Relaxed structures: Pnnm FeSe2(010) on Pn-3m Cu2O(110)

3 cells of FeSe2(010) on 2 of Cu2O(110), with [101] along [1-10]; the film is strained by +2.6% and −3.1% in the plane and +0.0% along its normal. The learned potential PET-MAD placed the film on the substrate, for up to three pairs of terminations. DFT then relaxed up to 6 Å on each side of the interface, with the rest of the substrate held and the rest of the film rigid, and the same atoms of each slab alone.

The interface (64 Cu, 24 Fe, 32 O and 48 Se atoms), relaxed in r2SCAN+rVV10:
168
Lattice="0 5.996 0 -8.4796 0 0 0 0 60.48" pbc="T T F"
Cu -6.662 3.002 7.36
Cu -2.422 3.002 7.36
O -6.235 0.005 8.042
O -1.995 0.005 8.042
O -8.43 3.002 8.013
O -4.191 3.002 8.013
Cu -5.117 1.411 8.171
Cu -0.877 1.411 8.171
Cu -5.115 4.595 8.175
Cu -0.875 4.595 8.175
Cu -7.337 0.005 9.489
Cu -3.097 0.005 9.489
Cu -7.556 2.997 9.675
Cu -3.316 2.997 9.675
O -8.429 0.005 10.989
O -4.189 0.005 10.989
Cu -5.24 1.518 11.032
Cu -1 1.518 11.032
Cu -5.236 4.486 11.026
Cu -0.996 4.486 11.026
O -6.327 3.004 11.055
O -2.087 3.004 11.055
Cu -7.42 0 12.511
Cu -3.18 0 12.511
Cu -7.42 2.998 12.511
Cu -3.18 2.998 12.511
O -6.36 0 14.01
O -2.12 0 14.01
Cu -5.3 1.499 14.01
Cu -1.06 1.499 14.01
O -4.24 2.998 14.01
O 0 2.998 14.01
Cu -5.3 4.497 14.01
Cu -1.06 4.497 14.01
Cu -7.42 0 15.509
Cu -3.18 0 15.509
Cu -7.42 2.998 15.509
Cu -3.18 2.998 15.509
O -4.24 0 17.008
O 0 0 17.008
Cu -5.3 1.499 17.008
Cu -1.06 1.499 17.008
O -6.36 2.998 17.008
O -2.12 2.998 17.008
Cu -5.3 4.497 17.008
Cu -1.06 4.497 17.008
Cu -7.42 0 18.507
Cu -3.18 0 18.507
Cu -7.42 2.998 18.507
Cu -3.18 2.998 18.507
O -6.36 0 20.006
O -2.12 0 20.006
Cu -5.3 1.499 20.006
Cu -1.06 1.499 20.006
O -4.24 2.998 20.006
O 0 2.998 20.006
Cu -5.3 4.497 20.006
Cu -1.06 4.497 20.006
Cu -7.42 0 21.505
Cu -3.18 0 21.505
Cu -7.42 2.998 21.505
Cu -3.18 2.998 21.505
O -4.24 0 23.004
O 0 0 23.004
Cu -5.3 1.499 23.004
Cu -1.06 1.499 23.004
O -6.36 2.998 23.004
O -2.12 2.998 23.004
Cu -5.3 4.497 23.004
Cu -1.06 4.497 23.004
Cu -7.42 0 24.503
Cu -3.18 0 24.503
Cu -7.42 2.998 24.503
Cu -3.18 2.998 24.503
O -0.089 3.091 25.926
O -6.221 5.914 25.877
Cu -5.175 1.42 25.988
Cu -1.149 1.582 25.984
Cu -5.217 4.381 26.011
Cu -1.132 4.607 25.985
O -2.232 0.092 26.07
O -4.113 2.911 26.081
Cu -7.528 0.129 27.142
Cu -7.407 2.908 27.343
Cu -3.115 3.077 27.634
Cu -3.26 5.895 27.613
O -0.207 0.272 28.546
O -6.302 2.68 28.733
Cu -5.287 4.201 28.789
Cu -1.167 4.712 28.792
Cu -5.287 1.165 28.992
Cu -1.204 1.769 29.003
O -2.217 3.292 29.234
O -4.2 5.646 29.188
Cu -7.216 5.554 29.523
Cu -3.275 4.434 30.625
Se -4.571 2.322 31.189
Se -1.588 0.6 31.4
Se -7.204 4.553 31.528
Fe -3.7 0.519 32.36
Fe -6.552 2.489 32.355
Fe -0.887 4.57 32.373
Se -5.959 0.322 33.011
Se -0.318 2.371 32.992
Se -3.102 4.397 33.006
Se -3.142 1.359 34.361
Se -5.972 3.332 34.369
Se -0.311 5.364 34.388
Fe -0.93 1.5 35.128
Fe -3.757 3.478 35.122
Fe -6.574 5.481 35.138
Se -7.178 1.647 35.884
Se -1.524 3.653 35.884
Se -4.343 5.644 35.882
Se -1.522 0.646 37.253
Se -4.349 2.645 37.253
Se -7.175 4.643 37.253
Fe -3.752 0.494 38.002
Fe -6.579 2.493 38.002
Fe -0.926 4.492 38.002
Se -5.983 0.343 38.753
Se -0.33 2.342 38.753
Se -3.157 4.34 38.753
Se -3.157 1.342 40.124
Se -5.983 3.34 40.124
Se -0.33 5.339 40.124
Fe -0.925 1.495 40.875
Fe -3.752 3.493 40.875
Fe -6.578 5.492 40.875
Se -7.176 1.645 41.623
Se -1.523 3.644 41.623
Se -4.349 5.643 41.623
Se -1.522 0.646 42.997
Se -4.349 2.645 42.997
Se -7.175 4.643 42.997
Fe -3.752 0.494 43.747
Fe -6.579 2.493 43.747
Fe -0.926 4.492 43.747
Se -5.983 0.343 44.497
Se -0.33 2.342 44.497
Se -3.157 4.34 44.497
Se -3.157 1.342 45.869
Se -5.983 3.34 45.869
Se -0.33 5.339 45.869
Fe -0.925 1.495 46.619
Fe -3.752 3.493 46.619
Fe -6.578 5.492 46.619
Se -7.176 1.645 47.367
Se -1.523 3.644 47.367
Se -4.349 5.643 47.367
Se -1.524 0.648 48.735
Se -4.35 2.647 48.735
Se -7.177 4.646 48.735
Fe -3.756 0.487 49.485
Fe -6.583 2.486 49.485
Fe -0.93 4.485 49.485
Se -5.972 0.353 50.234
Se -0.319 2.351 50.234
Se -3.146 4.35 50.234
Se -3.159 1.333 51.669
Se -5.986 3.332 51.669
Se -0.333 5.33 51.669
Fe -0.868 1.575 52.231
Fe -3.695 3.574 52.231
Fe -6.521 5.572 52.231
Se -7.2 1.613 53.153
Se -1.547 3.612 53.153
Se -4.374 5.611 53.153

The strained slab of Pnnm FeSe2(010) alone (24 Fe and 48 Se atoms), relaxed in r2SCAN+rVV10:
72
Lattice="0 5.996 0 -8.4796 0 0 0 0 35.84" pbc="T T F"
Se -1.607 0.611 7.065
Se -4.434 2.61 7.065
Se -7.26 4.609 7.065
Fe -3.747 0.581 7.98
Fe -6.574 2.58 7.98
Fe -0.921 4.579 7.98
Se -6.018 0.365 8.575
Se -0.365 2.364 8.575
Se -3.191 4.362 8.575
Se -3.185 1.373 9.995
Se -6.012 3.372 9.995
Se -0.359 5.371 9.995
Fe -0.965 1.514 10.74
Fe -3.791 3.513 10.74
Fe -6.618 5.511 10.74
Se -7.214 1.672 11.493
Se -1.561 3.671 11.493
Se -4.387 5.669 11.494
Se -1.56 0.673 12.863
Se -4.386 2.672 12.863
Se -7.213 4.67 12.863
Fe -3.79 0.521 13.613
Fe -6.616 2.52 13.613
Fe -0.963 4.518 13.613
Se -6.021 0.37 14.363
Se -0.368 2.369 14.363
Se -3.194 4.367 14.363
Se -3.194 1.369 15.735
Se -6.021 3.367 15.735
Se -0.368 5.366 15.735
Fe -0.963 1.522 16.485
Fe -3.789 3.52 16.485
Fe -6.616 5.519 16.485
Se -7.213 1.672 17.233
Se -1.56 3.671 17.233
Se -4.387 5.67 17.233
Se -1.56 0.673 18.608
Se -4.386 2.672 18.608
Se -7.213 4.67 18.608
Fe -3.79 0.521 19.357
Fe -6.616 2.52 19.357
Fe -0.963 4.518 19.357
Se -6.021 0.37 20.108
Se -0.368 2.369 20.108
Se -3.194 4.367 20.108
Se -3.194 1.369 21.479
Se -6.021 3.367 21.479
Se -0.368 5.366 21.479
Fe -0.963 1.522 22.23
Fe -3.789 3.52 22.23
Fe -6.616 5.519 22.23
Se -7.213 1.672 22.977
Se -1.56 3.671 22.977
Se -4.387 5.67 22.977
Se -1.561 0.675 24.346
Se -4.388 2.674 24.346
Se -7.215 4.673 24.346
Fe -3.794 0.514 25.096
Fe -6.62 2.513 25.096
Fe -0.967 4.512 25.096
Se -6.01 0.38 25.844
Se -0.357 2.378 25.844
Se -3.183 4.377 25.844
Se -3.197 1.36 27.279
Se -6.023 3.358 27.279
Se -0.37 5.357 27.279
Fe -0.905 1.602 27.842
Fe -3.732 3.6 27.842
Fe -6.559 5.599 27.842
Se -7.238 1.64 28.763
Se -1.585 3.639 28.763
Se -4.411 5.637 28.763
